Relaxed structures: amorphous W56N39Zr5

A learned potential made each cell by melting and quenching, and DFT then relaxed it at 0 K.

A cell of the glass, with its volume free (N38W55Zr5), relaxed in r2SCAN:
98
Lattice="10.8976 0 0 0 10.8976 0 0 0 10.8976" pbc="T T T"
W 0.841 1.128 0.112
Zr 7.171 3.35 0.128
W 2.886 8.254 0.244
N 4.427 9.601 0.207
N 1.437 3.1 0.391
W 10.379 3.521 0.612
W 4.275 1.976 0.731
W 10.134 8.696 0.672
N 8.795 7.058 0.797
N 2.717 0.771 0.915
N 6.217 5.075 1.148
N 8.859 1.938 1.326
W 6.936 6.859 1.424
N 6.705 10.569 1.37
N 0.98 8.156 1.457
N 0.108 5.223 1.701
N 3.569 6.974 1.695
W 1.591 10.129 1.745
Zr 4.062 4.778 1.811
W 9.871 0.25 2.044
W 2.063 2.404 2.245
W 1.542 6.443 2.279
N 9.043 9.309 2.291
W 6.964 1.506 2.366
W 4.787 10.656 2.385
W 9.304 5.99 2.562
N 6.049 8.072 2.695
N 2.172 4.391 2.836
W 8.998 3.035 3.024
W 6.866 4.555 3
W 7.218 9.749 3.176
N 3.15 9.945 3.28
W 4.81 2.521 3.426
N 0.299 10.327 3.405
W 4.338 7.236 3.546
W 0.246 4.276 3.578
N 2.234 7.221 4.035
W 0.644 1.364 4.11
N 9.125 7.212 4.109
W 7.007 7.22 4.398
W 9.724 9.151 4.428
W 1.682 9.18 4.471
W 3.148 0.691 4.643
W 8.603 0.843 4.651
W 2.766 3.667 4.711
W 0.266 6.84 4.75
W 5.921 0.514 4.943
W 5.104 5.082 4.916
W 7.063 2.945 5.151
W 8.716 5.366 5.178
N 0.811 3.193 5.317
W 4.732 9.162 5.491
W 9.845 2.786 5.85
W 2.998 7.001 5.933
N 6.717 5.98 6.049
N 0.292 9.562 6.022
W 4.581 2.463 6.36
N 10.062 6.233 6.445
W 7.708 9.569 6.402
N 8.336 3.824 6.591
N 3.158 0.97 6.7
W 10.161 0.205 6.825
W 1.561 2.2 6.922
W 2.06 10.134 7.024
W 5.422 7.066 7.081
W 1.01 5.92 7.209
W 3.481 4.642 7.303
W 10.289 8.239 7.267
N 5.762 9.051 7.39
W 6.87 1.376 7.466
W 6.709 4.551 7.566
N 8.324 8.182 7.584
W 4.704 10.787 7.686
N 8.344 0.076 7.838
N 10.413 2.085 7.754
N 1.457 4.041 7.864
Zr 9.856 4.243 8.387
W 2.886 7.964 8.486
N 8.194 5.457 8.614
W 4.916 2.727 9.127
N 6.102 4.326 9.432
W 4.468 5.546 9.426
W 5.255 8.581 9.417
W 0.627 9.822 9.408
Zr 9.127 1.203 9.49
N 6.85 1.646 9.527
Zr 8.108 7.212 9.454
N 10.127 8.227 9.518
W 0.675 6.786 9.553
W 2.085 4.314 9.771
W 3.13 10.728 9.846
N 9.049 3.324 10.063
N 0.091 5.023 10.144
N 2.615 6.435 10.07
W 5.803 0.263 10.637
N 6.271 7.493 10.599
N 3.92 3.879 10.703
N 10.014 10.676 10.774

A cell of the glass, with its volume free (N40W57Zr5), relaxed in r2SCAN:
102
Lattice="10.9931 0 0 0 10.9931 0 0 0 10.9931" pbc="T T T"
W 4.173 1.387 0.359
N 10.976 3.305 0.382
N 4.242 5.491 0.382
W 7.483 8.387 0.397
Zr 2.197 3.689 0.605
N 7.696 3.893 0.613
N 2.867 8.834 0.69
W 0.773 8.633 0.829
N 5.67 9.109 0.797
N 0.353 10.704 1.231
N 8.191 0.946 1.32
W 5.282 6.917 1.43
W 9.433 9.981 1.448
W 6.41 10.945 1.547
W 5.695 3.869 1.577
W 10.971 1.711 1.651
W 10.146 4.415 1.937
W 9.425 7.179 1.905
W 1.083 6.163 2.147
N 7.215 7.132 2.08
N 4.497 0.546 2.209
N 1.823 2.09 2.223
Zr 2.36 10.837 2.24
W 8.024 2.899 2.414
W 3.006 7.946 2.473
W 3.661 5.328 2.651
W 3.776 2.389 3.024
N 8.889 5.705 3.102
W 7.244 8.716 3.3
W 8.631 0.426 3.494
W 1.384 3.749 3.467
W 6.838 5.581 3.483
W 0.464 8.53 3.534
N 3.95 9.303 3.508
N 5.007 3.996 3.634
N 10.202 10.125 3.562
W 5.205 10.688 4.091
N 7.765 3.781 4.196
W 9.855 2.923 4.375
W 10.35 6.012 4.537
W 4.71 7.409 4.523
W 2.067 6.502 4.811
N 7.073 0.623 4.884
N 4.46 1.386 4.946
N 0.672 2.263 4.925
W 9.231 8.803 4.902
N 6.073 9.02 4.907
W 0.107 0.205 5.032
W 2.65 9.543 5.041
Zr 6.187 2.642 5.229
W 3.641 4.489 5.197
W 2.456 1.631 5.388
N 8.906 6.835 5.808
N 9.999 4.457 6
W 7.996 4.835 5.981
W 7.042 7.498 5.975
W 8.691 1.016 6.06
W 0.969 4.183 6.094
W 0.707 8.264 6.289
W 6.916 10.201 6.443
N 4.834 3.569 6.565
W 4.328 0.015 6.652
N 7.882 2.8 6.703
N 5.091 7.193 6.704
W 5.625 5.308 7.101
W 3.527 8.374 7.208
N 3.04 1.495 7.374
W 10.025 6.154 7.444
W 1.786 10.785 7.49
W 2.06 5.896 7.578
W 10.261 10.18 7.619
W 3.19 3.496 7.826
N 8.451 10.933 7.847
N 10.196 8.148 7.889
N 5.89 0 8.064
N 1.259 3.72 8.086
W 7.221 1.608 8.2
N 0.356 0.91 8.475
W 6.245 7.792 8.6
W 4.713 1.591 8.848
W 1.228 8.246 8.908
N 6.256 3.133 9.097
N 9.872 4.95 9.114
N 5.985 5.9 9.069
N 4.648 8.759 9.058
Zr 10.645 2.796 9.351
N 1.439 6.246 9.417
N 7.591 9.045 9.424
N 8.672 1.976 9.599
W 4.879 4.32 9.784
Zr 7.91 5.165 9.926
W 9.727 8.474 9.901
W 3.109 9.713 9.924
N 3.366 2.87 9.993
W 5.867 10.311 10.033
W 8.501 10.935 10.071
W 0.557 10.859 10.177
W 10.848 6.143 10.593
W 6.893 2.12 10.854
W 2.712 6.831 10.934
N 8.861 6.826 10.916
N 2.475 0.424 10.982

A cell of the glass, with its volume free (N38W55Zr5), relaxed in r2SCAN:
98
Lattice="10.9095 0 0 0 10.9095 0 0 0 10.9095" pbc="T T T"
N 9.395 0.374 0.151
N 6.035 0.046 0.296
W 9.377 9.001 0.316
Zr 5.442 2.222 0.672
W 1.294 3.154 0.761
W 7.244 6.435 1.006
N 2.875 9.898 1.095
W 4.265 5.385 1.277
N 1.133 1.177 1.356
W 1.494 5.905 1.42
W 7.777 0.32 1.456
N 3.128 7.099 1.576
N 2.742 4.124 1.701
N 8.989 5.41 1.7
W 10.086 1.648 1.919
W 4.86 10.109 1.879
W 7.542 3.857 1.964
N 0.102 9.048 1.978
N 4.179 1.237 2.111
N 5.426 3.949 2.166
W 10.206 7.172 2.157
N 6.906 1.933 2.353
W 2.488 0.374 2.632
W 5.001 7.588 2.625
W 7.402 8.589 2.563
W 10.296 4.146 2.733
W 2.127 8.519 2.675
W 9.636 9.878 3.024
W 2.015 4.051 3.62
W 8.211 5.981 3.602
W 5.417 1.439 3.694
N 1.971 1.992 3.738
N 10.194 0.691 3.803
W 5.531 5.108 3.785
W 8.286 1.681 3.907
N 2.021 10.087 4.225
W 0.338 6.128 4.404
W 4.062 9.653 4.489
W 6.936 10.372 4.485
W 0.152 2.196 4.7
W 3.361 6.842 4.747
N 7.379 4.742 4.851
W 8.973 8.109 4.879
W 6.14 7.733 5.051
N 2.087 5.303 5.285
W 0.825 8.582 5.27
N 4.736 2.27 5.362
W 9.328 3.988 5.362
W 2.753 1.875 5.588
W 9.851 10.666 5.703
W 6.49 3.314 5.84
W 3.833 4.252 5.849
N 2.993 8.507 6.032
N 5.633 9.501 5.955
W 7.777 6.085 6.423
W 5.065 0.546 6.466
W 2.147 10.473 6.548
W 0.853 4.057 6.551
N 9.98 8.734 6.607
W 8.078 1.368 6.808
W 5.302 5.9 7.027
N 2.62 3.124 7.192
W 10.195 6.631 7.164
Zr 2.283 6.712 7.296
N 5.181 3.867 7.354
W 10.728 1.512 7.454
W 4.672 8.668 7.613
Zr 7.485 9.436 7.562
N 3.777 10.558 7.867
W 8.685 4.055 7.95
N 0.943 5.325 8.096
W 0.33 9.166 8.086
N 1.237 0.235 8.342
N 4.1 6.782 8.324
W 2.836 1.579 8.425
N 7.067 5.634 8.386
W 6.098 2.493 8.526
N 7.218 0.701 8.591
N 9.723 5.713 8.992
N 1.791 7.984 8.951
W 5.341 10.83 9.225
W 0.048 3.881 9.332
W 8.257 7.1 9.317
W 8.789 1.622 9.537
N 8.314 9.134 9.484
N 4.44 1.768 9.626
N 4.89 8.809 9.633
W 5.635 6.842 9.658
N 1.695 2.512 9.835
W 0.211 7.03 9.923
N 9.095 3.484 10.036
W 7.195 4.202 10.117
N 0.126 9.118 10.144
Zr 0.509 0.317 10.386
Zr 3.044 8.283 10.668
N 0.772 5.023 10.789
N 5.551 5.158 10.797
W 6.655 8.934 10.832

A cell of the glass, with its volume free (N40W57Zr5), relaxed in r2SCAN:
102
Lattice="11.0637 0 0 0 11.0637 0 0 0 11.0637" pbc="T T T"
W 4.847 6.64 0.311
Zr 1.086 4.759 0.436
N 3.17 5.421 0.433
N 8.893 7.708 0.401
N 7.712 5.184 0.544
N 0.725 6.88 0.556
W 4.292 3.822 0.836
W 2.653 1.621 0.927
N 6.172 3.101 1.017
W 10.661 8.461 0.99
W 10.895 1.806 1.328
W 3.659 9.892 1.256
W 8.069 3.43 1.525
N 4.688 0.552 1.571
N 8.115 10.388 1.643
N 1.665 9.235 1.654
Zr 2.499 7.17 1.904
N 0.099 3.651 2.187
Zr 8.435 6.51 2.16
N 4.697 6.391 2.276
W 6.251 10.604 2.352
N 3.704 2.78 2.455
N 1.863 5.29 2.613
W 5.77 8.056 2.625
W 0.692 10.616 2.679
N 10.33 7.321 2.769
W 8.998 0.337 2.99
N 9.017 4.643 2.977
W 1.846 3.264 3.101
W 3.674 0.936 3.33
N 7.995 2.152 3.314
W 11.013 5.415 3.282
W 9.931 2.87 3.735
N 7.518 7.675 3.72
N 5.865 4.451 4.037
W 4.247 5.495 3.959
W 4.018 9.27 3.979
N 10.119 9.896 3.951
N 2.993 7.446 4.093
N 7.326 10.817 4.135
N 2.097 10.766 4.189
W 9.421 8.062 4.55
W 1.113 1.426 4.84
W 7.049 3.19 4.754
W 5.631 0.529 5.05
N 2.789 4.622 4.959
W 6.751 9.093 5.047
N 10.104 1.257 5.081
W 9.206 4.823 5.196
W 6.869 6.105 5.281
N 0.001 7.331 5.3
W 1.76 6.604 5.354
W 0.932 4.131 5.594
W 4.646 7.358 5.696
W 9.502 10.461 5.884
W 3.23 11.058 5.899
N 6.276 2.063 6.167
N 3.506 9.013 6.172
N 7.429 4.488 6.414
Zr 9.962 2.469 6.938
N 10.383 4.774 6.865
W 3.603 4.895 6.897
N 0.013 10.086 6.968
W 2.014 2.235 7.071
W 10.946 8.105 7.113
W 7.576 7.885 7.174
N 8.732 0.812 7.436
N 3.994 2.922 7.388
W 2.687 7.598 7.527
W 5.043 9.546 7.482
W 5.913 3.802 7.56
W 5.265 1.201 7.812
N 3.419 11.056 7.855
N 0.474 1.459 8.035
Zr 8.629 5.357 8.135
N 9.377 7.386 8.084
W 7.615 10.281 8.051
W 1.597 9.991 8.212
W 0.756 5.226 8.31
W 5.512 6.647 8.319
W 10.234 0.001 8.817
N 8.373 3.348 8.76
W 7.487 1.618 9.027
W 3.713 2.923 9.491
N 1.842 3.935 9.52
W 3.118 5.651 9.454
W 9.146 8.557 9.629
N 10.4 4.989 9.722
W 3.494 0.233 9.787
W 1.045 7.589 9.804
W 1.063 2.073 9.892
W 3.573 8.506 9.902
N 5.622 7.923 9.986
W 6.116 9.911 10.088
W 6.487 4.189 10.223
N 10.184 1.492 10.428
W 9.534 3.382 10.414
W 7.273 6.85 10.557
N 10.129 10.058 10.658
W 1.234 10.259 10.894
W 5.602 1.406 10.966
W 8.599 0.367 11.061

A cell of the glass, with its volume free (N38W55Zr5), relaxed in r2SCAN:
98
Lattice="10.9246 0 0 0 10.9246 0 0 0 10.9246" pbc="T T T"
W 3.599 1.638 0.036
N 9.304 8.653 0.283
W 8.808 10.689 0.492
W 9.032 2.485 0.632
N 5.1 2.678 0.843
N 5.33 8.005 0.955
W 0.223 9.364 1.148
W 9.076 5.036 1.279
W 0.847 6.294 1.51
W 3.503 7.662 1.621
N 2.399 9.542 1.553
W 2.012 0.647 1.871
W 6.738 3.252 1.881
N 3.519 5.589 1.931
W 0.297 3.293 2.037
W 9.123 7.749 2.191
N 7.607 9.429 2.261
W 4.846 1.356 2.548
W 7.483 0.727 2.615
W 10.268 0.638 2.721
W 6.05 8.09 2.829
N 2.017 7.292 3.04
N 10.283 9.481 3.028
N 5.679 4.464 3.072
W 7.355 5.643 3.215
N 1.833 3.013 3.274
W 1.934 5.157 3.513
W 3.271 9.711 3.511
W 8.923 3.045 3.611
W 10.169 5.419 3.629
W 4.538 5.938 3.658
N 1.596 0.15 3.839
W 0.35 7.937 3.91
N 4.513 0.158 4.199
W 8.463 9.601 4.235
W 2.949 1.655 4.278
N 7.063 0.249 4.575
N 10.369 1.747 4.576
W 6.144 3.37 4.722
N 6.797 8.584 4.889
W 0.694 3.355 5.088
W 8.564 7.109 5.076
N 2.758 8.995 5.232
W 4.769 8.31 5.359
W 8.731 0.966 5.479
N 7.962 2.886 5.463
N 2.792 3.187 5.487
N 4.242 6.472 5.698
Zr 0.812 0.363 5.839
W 5.561 0.544 5.886
W 6.21 5.719 5.915
W 0.43 6.312 5.933
W 2.914 5.009 6.048
W 9.001 4.66 6.117
W 10.046 9.115 6.441
N 5.375 2.462 6.534
W 1.973 8.318 6.824
W 7.141 8.375 6.907
N 9.801 0.364 7.012
W 3.267 1.922 6.975
N 1.143 2.011 7.183
N 6.379 10.319 7.306
N 3.786 0.158 7.381
W 7.249 2.967 7.443
N 0.888 9.787 7.546
N 2.014 6.249 7.552
W 4.671 9.421 7.719
N 9.493 3.598 7.777
W 4.143 6.77 7.824
W 9.34 6.993 7.826
W 4.751 3.964 8.031
W 0.3 5.033 8.126
N 8.795 8.981 8.14
W 10.296 1.937 8.29
Zr 7.975 0.139 8.405
W 6.729 5.943 8.396
N 5.917 7.855 8.647
N 3.077 8.377 8.666
W 1.835 2.781 8.999
W 10.618 9.508 9.116
N 6.727 1.823 9.168
W 8.891 4.605 9.447
N 3.717 3.058 9.523
N 8.307 6.601 9.643
W 1.93 6.833 9.619
N 9.778 0.437 9.69
N 5.44 5.107 9.805
W 6.647 3.571 10.15
N 4.492 0.058 10.324
N 0.875 8.437 10.31
Zr 2.654 9.813 10.32
N 7.156 10.155 10.261
W 10.204 6.991 10.426
W 0.457 4.243 10.589
W 0.506 1.21 10.727
Zr 7.031 8.139 10.678
W 6.261 0.903 10.86
Zr 3.572 4.904 10.854

A cell of the glass, with its volume free (N40W57Zr5), relaxed in r2SCAN:
102
Lattice="11.0251 0 0 0 11.0251 0 0 0 11.0251" pbc="T T T"
N 4.04 2.271 0.055
N 2.476 5.786 0.164
N 9.729 4.21 0.457
W 5.655 9.59 0.526
N 0.605 0.702 0.639
W 8.086 2.706 0.647
N 0.228 7.467 0.739
Zr 0.987 9.508 0.837
N 4.034 10.943 1.109
W 5.554 1.295 1.224
W 7.648 7.817 1.163
W 3.869 4.909 1.255
W 7.971 10.71 1.29
Zr 2.441 1.529 1.558
N 2.944 8.351 1.583
W 6.639 5.062 1.741
W 9.388 5.599 1.909
W 1.785 6.679 1.928
N 6.689 2.903 2.239
W 4.762 7.3 2.163
Zr 10.329 1.12 2.396
N 3.281 3.403 2.43
N 0.304 5.294 2.635
N 9.214 7.423 2.598
W 3.907 9.814 2.774
N 4.99 5.279 2.894
N 10.924 10.058 2.884
N 0.928 2.365 3.075
W 9.15 9.257 3.074
N 2.414 0.136 3.227
W 6.493 9.935 3.317
W 1.678 4.132 3.362
W 7.372 1.396 3.485
W 5.041 3.16 3.54
W 8.153 4.016 3.752
N 9.223 2.288 3.902
N 1.496 7.531 3.93
W 7.638 7.023 3.965
W 1.397 9.547 4.029
N 5.609 7.33 4.338
W 3.487 7.297 4.476
N 4.885 10.107 4.532
N 3.836 2.043 4.646
W 10.326 5.445 4.553
N 7.917 9.098 4.629
W 1.818 1.322 4.727
W 5.495 5.278 4.951
N 1.077 4.527 5.111
N 9.336 7.04 5.209
W 5.182 0.852 5.434
N 7.209 1.015 5.471
N 10.908 1.338 5.757
W 9.703 2.999 5.812
W 3.533 9.543 5.89
W 6.81 3.026 5.951
W 1.302 7.654 6.02
W 8.025 5.517 6.181
W 5.83 7.668 6.319
N 2.221 2.403 6.383
W 3.958 3.477 6.404
W 0.728 10.542 6.361
N 9.937 4.879 6.554
W 8.632 8.32 6.601
N 9.797 9.964 6.82
W 3.681 6.437 7.026
Zr 8.48 0.62 7.103
W 0.899 5.11 7.066
W 3.02 0.768 7.365
N 6.923 9.114 7.373
W 0.644 2.094 7.601
N 0.386 6.915 7.742
N 2.784 4.54 7.759
N 9.633 2.423 7.907
W 5.398 1.99 8.05
W 6.138 5.22 8.017
W 5.225 10.105 8.025
W 10.914 8.809 8.137
W 9.455 6.019 8.441
W 2.525 9.131 8.353
W 7.802 3.231 8.59
N 8.998 8.05 8.682
N 2.9 7.217 8.881
N 0.06 4.842 9.007
N 8.382 10.835 9.065
W 3.039 2.732 9.398
W 3.711 5.367 9.522
W 7.375 9.134 9.524
W 1.171 0.359 9.612
N 1.046 2.47 9.599
N 5.408 8.56 9.634
W 6.777 0.802 9.938
W 10.192 3.276 9.857
Zr 0.991 6.504 9.876
N 10.763 9.848 10.008
W 3.926 0.31 10.101
N 2.477 9.837 10.258
W 5.644 3.599 10.447
W 9.55 0.465 10.518
W 8.09 5.346 10.525
W 5.831 6.66 10.557
W 9.732 8.038 10.601
W 3.624 8 10.701
